Relaxed point defects in IrGaB2O6 (R-3)

Each is one defect in a periodic cell, named by the atoms that it adds and removes. Nearby atoms may have rearranged, and its site needn't be the most stable one. Unless it was free, the lattice is the bulk crystal's, which may come from another functional.

Ir in place of one O atom (B22Ga11Ir12O65, charge -3), loosely relaxed in r2SCAN:
110
Lattice="-2.3184 -1.3385 9.5682 -9.2735 2.677 -4.7841 2.3184 -9.3696 -4.7841" pbc="T T T"
B -6.992 -6.699 -5.955
O -5.611 -6.679 -6.01
B -2.342 -6.666 -6.006
O -3.08 -7.81 -5.928
O -7.718 -5.576 -5.885
O -5.251 -3.797 -5.825
Ir -7.455 -3.35 -5.74
Ir -4.617 -5.351 -4.735
Ir -6.879 -1.266 -4.711
O 0.607 -6.985 -3.94
B -7.001 -3.976 -3.721
B -0.091 -8.111 -3.644
O -6.02 -7.989 -3.568
O -1.703 -5.247 -3.573
B -9.265 0.015 -3.553
O -8.546 1.19 -3.565
O 0.627 -9.264 -3.523
B -4.651 -8.055 -3.537
O -1.444 -8.034 -3.498
O -3.939 -6.892 -3.51
O -6.279 -5.204 -3.541
O -3.69 -3.956 -3.534
B -2.318 -4.024 -3.542
O -8.601 -1.178 -3.52
O -3.984 -1.172 -3.52
O -8.396 -4.094 -3.355
O -6.269 -2.785 -3.39
O -5.943 0.19 -3.339
Ga -6.932 -6.65 -2.416
Ga -2.354 -6.707 -2.387
Ga -9.265 -2.663 -2.417
Ga -4.658 -2.66 -2.383
Ga -6.981 1.403 -2.345
O -0.652 -4.249 -1.287
O -0.948 -1.433 -1.263
B -2.317 -1.349 -1.252
O -9.981 1.462 -1.254
O -3.011 -8.197 -1.222
O -5.367 -6.513 -1.2
B -0.042 -5.511 -1.165
O -7.878 -5.397 -1.216
B -4.621 -5.355 -1.216
O -3.261 -5.408 -1.233
O -5.229 -4.139 -1.213
O -7.708 -2.451 -1.205
O -3.059 -2.498 -1.236
O -5.596 -1.382 -1.209
B -6.96 -1.303 -1.226
O -7.609 -0.088 -1.199
O -2.942 -0.123 -1.241
O -0.928 -6.611 -1.137
Ir -6.917 -3.964 -0.079
Ir -4.639 -8.022 0.019
Ir -2.309 -4.012 -0.014
Ir -9.28 0.006 0.008
Ir -4.66 -0.001 0.002
Ir -0.088 -8.087 0.073
O -8.609 -3.767 0.947
O -8.3 -6.673 1.091
O 0.751 -9.578 1.218
O -1.742 -7.878 1.249
B -6.93 -6.658 1.187
B -2.348 -6.653 1.231
O -3.723 -6.599 1.217
O -6.258 -5.467 1.228
B -4.65 -2.662 1.23
B -9.286 -2.599 1.155
O -6.023 -2.606 1.203
O -1.368 -2.626 1.228
O -3.919 -1.5 1.225
O -6.288 -7.856 1.258
O -1.616 -5.496 1.255
O -4.007 -3.862 1.265
O -8.561 -1.446 1.285
O -6.33 0.107 1.26
Ga -9.372 -5.297 1.72
Ga -2.304 -9.365 2.391
Ga -4.652 -5.312 2.392
Ga -6.951 -1.346 2.421
Ga -2.318 -1.334 2.395
O -0.67 -9.209 3.44
O -3.298 -8.073 3.493
B 0.023 -8.016 3.455
O -5.29 -6.784 3.549
O -0.661 -6.83 3.485
O -3.061 -5.127 3.545
B -9.254 0.003 3.544
O -9.879 1.218 3.488
B -6.893 -3.978 3.645
O -5.519 -4.008 3.557
B -2.316 -3.983 3.556
O -0.946 -4.046 3.555
O -7.541 -2.767 3.595
O -2.959 -2.772 3.569
O -9.976 -1.16 3.564
O -5.354 -1.195 3.559
O -3.287 -0.062 3.582
O -7.877 -0.048 3.596
B -4.657 -0.017 3.573
Ir -2.368 -6.678 4.688
Ir -4.62 -2.661 4.818
O -1.376 -5.294 5.963
O -3.902 -4.202 6.027
O -1.674 -2.585 6.016
B -2.299 -1.369 6.026
O -3.671 -1.298 6.032
O -6.158 -0.144 5.992
B -6.932 -1.278 6.094
Ga -2.298 -4.112 7.216
Ir -2.313 -1.373 9.495

B in place of one O atom (B23Ga11Ir11O65, charge +1), loosely relaxed in r2SCAN:
110
Lattice="-2.3184 -1.3385 9.5682 -9.2735 2.677 -4.7841 2.3184 -9.3696 -4.7841" pbc="T T T"
Ga -6.89 -4.123 -7.31
O -3.027 -7.841 -5.971
B -6.956 -6.693 -6.013
O -5.584 -6.719 -6.021
B -2.306 -6.677 -5.991
O -7.61 -5.47 -6.044
O -5.369 -3.848 -6.04
B -7.897 -2.498 -5.773
Ir -4.643 -5.345 -4.798
Ir -6.915 -1.347 -4.807
O 0.655 -9.251 -3.562
B -4.658 -8.039 -3.583
O -1.376 -7.991 -3.573
B -0.006 -8.047 -3.568
O -3.947 -6.858 -3.584
O 0.724 -6.869 -3.556
O -6.305 -5.223 -3.568
O -1.681 -5.241 -3.571
B -6.943 -4.011 -3.568
O -3.699 -3.97 -3.566
B -2.326 -4.022 -3.574
O -8.321 -3.944 -3.622
O -6.212 -2.838 -3.552
B -9.257 0.015 -3.559
O -8.542 1.185 -3.555
O -8.577 -1.187 -3.542
O -3.974 -1.19 -3.538
O -5.966 0.096 -3.44
Ga -6.956 -6.694 -2.397
Ga -2.399 -6.723 -2.436
Ga -9.269 -2.665 -2.389
Ga -4.624 -2.661 -2.38
Ga -6.931 1.349 -2.363
O -2.992 -8.18 -1.251
O -7.894 -5.377 -1.254
B -0.212 -5.431 -1.305
O -0.751 -4.178 -1.288
O -0.853 -6.598 -1.246
O -5.368 -6.53 -1.231
B -4.654 -5.353 -1.222
O -3.282 -5.39 -1.233
O -5.302 -4.139 -1.232
O -7.677 -2.511 -1.23
O -3.051 -2.507 -1.213
O -5.582 -1.391 -1.2
O -0.95 -1.395 -1.221
B -6.954 -1.336 -1.209
B -2.326 -1.338 -1.213
O -7.607 -0.125 -1.208
O -2.964 -0.122 -1.216
O -9.999 1.511 -1.222
Ir -4.624 -8.035 -0.002
Ir -0.009 -8.049 -0.019
Ir -6.949 -4.012 0
Ir -2.341 -4.018 0.004
Ir -9.276 0 0
Ir -4.635 0 -0.004
O 0.729 -9.529 1.208
O -6.268 -7.905 1.233
O -1.649 -7.899 1.215
O -8.285 -6.68 1.158
B -6.905 -6.703 1.189
B -2.305 -6.69 1.211
O -3.678 -6.649 1.217
O -6.217 -5.518 1.214
O -1.582 -5.515 1.215
O -8.611 -3.893 1.238
O -3.983 -3.886 1.237
B -9.267 -2.68 1.247
B -4.641 -2.676 1.228
O -6.016 -2.64 1.235
O -1.362 -2.649 1.23
O -8.555 -1.512 1.233
O -3.916 -1.509 1.227
O -6.309 0.13 1.218
O -8.345 1.375 1.221
Ga -2.306 -9.361 2.395
Ga -4.622 -5.359 2.391
Ga -2.323 -1.352 2.391
Ga -6.942 -1.327 2.391
O -0.713 -9.199 3.549
B 0.004 -8.026 3.547
O -3.246 -8.048 3.559
O -5.289 -6.81 3.554
O -0.648 -6.815 3.56
O -3.036 -5.195 3.567
O -5.577 -4.068 3.556
O -0.943 -4.069 3.577
B -6.944 -4.022 3.558
B -2.319 -4.022 3.571
O -7.574 -2.795 3.598
O -2.972 -2.813 3.561
O -10.003 -1.16 3.586
O -5.359 -1.183 3.557
O -3.267 -0.053 3.559
B -9.265 0.007 3.576
O -7.895 -0.049 3.57
B -4.643 -0.011 3.559
O -9.925 1.21 3.553
Ir -2.314 -6.694 4.795
Ir -4.64 -2.681 4.788
O -3.914 -4.192 6.007
O -1.663 -2.543 6.01
O -3.689 -1.299 6.009
B -2.318 -1.331 5.993
O -6.181 -0.144 6.01
O -1.372 -5.357 6.102
B -6.928 -1.3 6.063
Ga -2.332 -3.98 7.158
Ir -2.317 -1.349 9.551

B in place of one O atom (B23Ga11Ir11O65, charge -1), loosely relaxed in r2SCAN:
110
Lattice="-2.3184 -1.3385 9.5682 -9.2735 2.677 -4.7841 2.3184 -9.3696 -4.7841" pbc="T T T"
Ga -6.951 -3.986 -7.181
O -5.575 -6.757 -5.982
B -6.956 -6.737 -5.978
B -2.3 -6.691 -5.982
O -7.62 -5.556 -5.977
O -5.231 -3.913 -5.995
B -7.82 -2.654 -5.969
O -3.03 -7.846 -5.948
Ir 2.313 -9.368 -4.773
Ir -4.602 -5.379 -4.762
Ir -6.947 -1.378 -4.819
O 0.704 -6.917 -3.675
O 0.641 -9.268 -3.554
B -0.02 -8.057 -3.595
O -1.67 -5.253 -3.585
O -6.287 -5.244 -3.556
O -8.312 -3.985 -3.59
B -6.932 -4.029 -3.576
O -3.672 -3.978 -3.556
B -2.3 -4.03 -3.568
O -6.209 -2.86 -3.557
O -8.626 -1.211 -3.572
B -9.275 -0.003 -3.57
B -4.642 -8.066 -3.534
O -1.397 -8.02 -3.54
O -3.927 -6.898 -3.508
O -3.973 -1.187 -3.537
O -8.556 1.172 -3.55
O -5.962 0.109 -3.395
Ga -6.953 -6.702 -2.393
Ga -2.343 -6.722 -2.391
Ga -4.633 -2.666 -2.406
Ga -6.947 1.353 -2.361
O -7.893 -5.39 -1.253
O -5.269 -4.144 -1.26
O -0.82 -4.139 -1.307
O -7.679 -2.507 -1.259
O -2.996 -8.19 -1.217
O -5.376 -6.527 -1.217
O -0.86 -6.539 -1.165
B -4.644 -5.36 -1.23
O -3.278 -5.408 -1.222
B -0.161 -5.349 -1.196
O -3.056 -2.495 -1.221
O -5.583 -1.399 -1.201
O -0.951 -1.379 -1.212
B -6.954 -1.339 -1.225
B -2.324 -1.331 -1.209
O -7.608 -0.132 -1.202
O -2.971 -0.117 -1.211
O -9.986 1.452 -1.229
Ir -4.644 -8.032 0.016
Ir -0.014 -8.045 -0.007
Ir -6.938 -4.002 -0.046
Ir -2.364 -4.008 0.005
Ir -9.272 -0.025 0.017
Ir -4.642 -0.014 0.016
O -8.593 -3.875 1.08
O 0.743 -9.555 1.204
O -6.308 -7.879 1.247
O -1.67 -7.891 1.223
B -6.96 -6.668 1.227
B -2.325 -6.685 1.219
O -8.335 -6.636 1.236
O -3.699 -6.649 1.227
O -6.228 -5.504 1.208
O -1.615 -5.508 1.236
B -9.25 -2.691 1.199
B -4.651 -2.683 1.239
O -6.022 -2.64 1.222
O -1.382 -2.642 1.223
O -3.923 -1.518 1.242
O -6.309 0.095 1.246
O -8.333 1.349 1.25
O -3.998 -3.888 1.264
O -8.551 -1.505 1.261
Ga -2.301 -9.361 2.394
Ga -4.636 -5.356 2.401
Ga 0.004 -5.351 2.363
Ga -6.964 -1.372 2.42
Ga -2.315 -1.349 2.396
O -0.701 -9.21 3.532
B 0.006 -8.029 3.545
O -0.658 -6.828 3.521
O -3.245 -8.07 3.557
O -5.271 -6.821 3.562
O -3.037 -5.183 3.561
B -6.906 -4.053 3.581
O -0.939 -4.071 3.569
O -5.528 -4.048 3.57
B -2.314 -4.021 3.57
O -7.577 -2.852 3.556
O -2.959 -2.806 3.572
O -10.023 -1.168 3.581
O -5.365 -1.192 3.57
O -7.911 -0.064 3.596
O -3.275 -0.059 3.57
B -9.286 -0.01 3.586
B -4.651 -0.02 3.577
O -9.928 1.209 3.569
Ir -2.314 -6.701 4.774
Ir -4.622 -2.679 4.8
O -3.898 -4.194 6.002
O -1.666 -2.565 6.026
B -2.309 -1.35 6.01
O -3.681 -1.299 6.029
O -6.183 -0.144 6.012
O -1.359 -5.353 6.061
B -6.94 -1.299 6.074
Ga -2.328 -4.032 7.194

B in place of one O atom (B23Ga11Ir11O65, charge -3), loosely relaxed in r2SCAN:
110
Lattice="-2.3184 -1.3385 9.5682 -9.2735 2.677 -4.7841 2.3184 -9.3696 -4.7841" pbc="T T T"
Ga -7.018 -3.964 -7.09
O -7.732 -5.662 -6.081
O -5.169 -3.911 -6.081
B -6.991 -6.772 -6.003
O -5.607 -6.755 -5.996
B -2.289 -6.679 -5.978
O -3.033 -7.822 -5.918
B -7.732 -2.965 -5.523
Ir -4.62 -5.366 -4.796
Ir -6.891 -1.294 -4.766
B -7.122 -3.876 -4.059
O -6.36 -5.176 -3.751
O 0.704 -6.927 -3.687
B -0.02 -8.063 -3.604
O -1.69 -5.242 -3.581
O -3.694 -3.965 -3.58
B -2.322 -4.022 -3.569
B -9.259 -0.003 -3.552
O -8.553 1.184 -3.551
B -4.649 -8.051 -3.533
O -1.399 -8.017 -3.543
O -3.94 -6.881 -3.506
O -6.261 -2.783 -3.519
O -8.592 -1.186 -3.502
O -3.96 -1.162 -3.533
O -8.42 -4.138 -3.374
O -5.916 0.181 -3.319
Ga -6.943 -6.555 -2.482
Ga -2.327 -6.703 -2.393
Ga -9.232 -2.708 -2.426
Ga -4.714 -2.676 -2.445
Ga -6.954 1.376 -2.348
O -0.699 -4.211 -1.269
O -5.277 -4.147 -1.26
O -3.059 -2.509 -1.251
O -2.994 -8.191 -1.221
O -7.603 -8.119 -1.241
O -0.847 -6.585 -1.195
O -5.374 -6.516 -1.25
O -7.886 -5.415 -1.166
B -4.641 -5.351 -1.242
O -3.272 -5.402 -1.233
B -9.256 -5.346 -1.212
O -7.695 -2.486 -1.195
O -5.585 -1.397 -1.182
O -0.956 -1.392 -1.224
B -6.956 -1.332 -1.207
B -2.33 -1.346 -1.23
O -7.598 -0.116 -1.179
O -2.974 -0.125 -1.224
O -9.985 1.392 -1.236
B -0.023 -5.452 -1.071
Ir -0.049 -8.065 0.015
Ir -4.643 -8.019 0.003
Ir -6.941 -3.998 -0.022
Ir -2.327 -4.017 -0.02
Ir -9.27 -0.044 0.029
Ir -4.642 -0.003 0.017
O -8.594 -3.885 1.142
O 0.736 -9.572 1.207
O -6.312 -7.869 1.24
B -6.976 -6.662 1.216
B -2.324 -6.673 1.225
O -8.346 -6.639 1.238
O -3.698 -6.636 1.218
O -6.216 -5.514 1.182
O -1.616 -5.5 1.238
O -3.99 -3.887 1.231
B -9.256 -2.703 1.232
B -4.644 -2.682 1.221
O -6.011 -2.629 1.229
O -1.369 -2.647 1.211
O -3.913 -1.521 1.223
O -1.697 0.084 1.185
O -8.338 1.361 1.24
O -1.682 -7.883 1.252
O -8.55 -1.516 1.285
O -6.31 0.108 1.254
Ga -2.288 -9.358 2.4
Ga -4.637 -5.351 2.385
Ga -6.974 -1.367 2.429
Ga -2.307 -1.356 2.385
O -0.692 -9.207 3.521
O -5.242 -6.809 3.546
O -10.013 -1.137 3.538
O -3.282 -0.072 3.532
O -3.235 -8.081 3.564
O -0.658 -6.829 3.58
O -3.035 -5.185 3.558
O -0.935 -4.079 3.566
B -6.888 -4.037 3.557
O -5.503 -4.031 3.558
B -2.305 -4.027 3.566
O -7.551 -2.838 3.559
O -2.96 -2.815 3.56
O -5.367 -1.193 3.568
B -9.297 0.027 3.553
O -7.912 -0.038 3.583
B -4.651 -0.023 3.56
Ir -2.32 -6.706 4.785
Ir -4.615 -2.675 4.804
Ir -11.589 1.339 4.778
O -1.36 -5.34 6.023
O -3.903 -4.199 6.015
O -1.678 -2.587 6.018
B -2.302 -1.368 6.024
O -3.677 -1.302 6.041
O -6.147 -0.119 5.998
B -6.914 -1.268 6.094
Ga -2.308 -4.088 7.221

B in place of one O atom (B23Ga11Ir11O65, charge -2, atomic moments summing to 0.8 μB), loosely relaxed in r2SCAN:
110
Lattice="-2.3184 -1.3385 9.5682 -9.2735 2.677 -4.7841 2.3184 -9.3696 -4.7841" pbc="T T T"
Ga -6.969 -3.979 -7.172
O -5.579 -6.76 -5.978
B -6.961 -6.74 -5.979
B -2.301 -6.696 -5.991
O -7.626 -5.565 -5.984
O -5.227 -3.916 -5.997
B -7.82 -2.654 -5.957
O -3.039 -7.845 -5.943
Ir 2.312 -9.367 -4.773
Ir -4.599 -5.385 -4.76
Ir -6.936 -1.365 -4.805
O 0.705 -6.92 -3.691
O 0.635 -9.268 -3.554
B -0.023 -8.054 -3.597
O -1.681 -5.254 -3.602
O -6.285 -5.242 -3.561
O -8.313 -4 -3.559
B -6.935 -4.027 -3.585
O -3.676 -3.977 -3.556
B -2.302 -4.03 -3.568
O -6.208 -2.861 -3.555
O -8.622 -1.199 -3.559
B -9.276 0.005 -3.56
B -4.641 -8.067 -3.531
O -1.4 -8.02 -3.539
O -3.928 -6.9 -3.509
O -3.977 -1.185 -3.54
O -8.553 1.18 -3.543
O -5.957 0.117 -3.376
Ga -6.95 -6.7 -2.393
Ga -2.335 -6.712 -2.393
Ga -4.631 -2.669 -2.401
Ga -6.95 1.356 -2.357
O -0.805 -4.156 -1.353
O -5.264 -4.15 -1.259
O -7.685 -2.505 -1.257
O -2.998 -8.191 -1.214
O -0.846 -6.556 -1.195
O -5.376 -6.529 -1.216
B -9.26 -5.353 -1.242
O -7.886 -5.398 -1.242
B -4.636 -5.365 -1.232
O -3.274 -5.418 -1.231
B -0.133 -5.359 -1.213
O -3.057 -2.484 -1.239
O -5.588 -1.405 -1.206
O -0.946 -1.38 -1.219
B -6.957 -1.34 -1.227
B -2.319 -1.33 -1.222
O -7.607 -0.131 -1.197
O -2.963 -0.113 -1.22
O -9.989 1.45 -1.228
Ir -4.642 -8.029 0.018
Ir -0.018 -8.043 -0.009
Ir -6.935 -4.002 -0.046
Ir -2.358 -4.005 0.005
Ir -9.273 -0.027 0.019
Ir -4.643 -0.015 0.014
O -8.594 -3.874 1.08
O 0.746 -9.555 1.211
O -6.313 -7.877 1.248
O -1.675 -7.897 1.221
B -6.966 -6.667 1.229
B -2.323 -6.686 1.224
O -8.339 -6.636 1.241
O -3.699 -6.647 1.229
O -6.232 -5.506 1.209
O -1.61 -5.518 1.248
B -9.252 -2.689 1.197
O -6.041 -2.628 1.224
O -1.379 -2.629 1.235
O -3.934 -1.52 1.245
O -4.035 -3.884 1.321
B -4.669 -2.684 1.261
O -8.55 -1.502 1.272
O -6.31 0.095 1.252
O -8.333 1.348 1.251
Ga -2.298 -9.361 2.392
Ga -4.639 -5.352 2.405
Ga 0.002 -5.352 2.35
Ga -6.971 -1.371 2.423
Ga -2.321 -1.351 2.393
O -0.695 -9.21 3.525
O -3.252 -8.085 3.538
O -0.644 -6.829 3.512
O -5.27 -6.824 3.556
O -3.037 -5.178 3.56
B -6.909 -4.053 3.589
O -5.533 -4.052 3.592
O -0.937 -4.064 3.559
B -2.312 -4.018 3.569
O -7.571 -2.849 3.563
O -2.955 -2.802 3.586
O -10.015 -1.163 3.59
O -5.368 -1.193 3.57
O -7.908 -0.061 3.599
O -3.28 -0.06 3.567
B -9.284 -0.007 3.589
B -4.655 -0.02 3.576
O -9.923 1.212 3.568
Ir -2.315 -6.704 4.758
Ir -4.62 -2.674 4.805
O -1.356 -5.32 6.001
O -3.901 -4.194 5.996
O -1.665 -2.566 6.03
B -2.303 -1.352 6.015
O -3.675 -1.296 6.027
O -6.179 -0.146 6.006
B -6.939 -1.296 6.078
Ga -2.316 -4.062 7.194
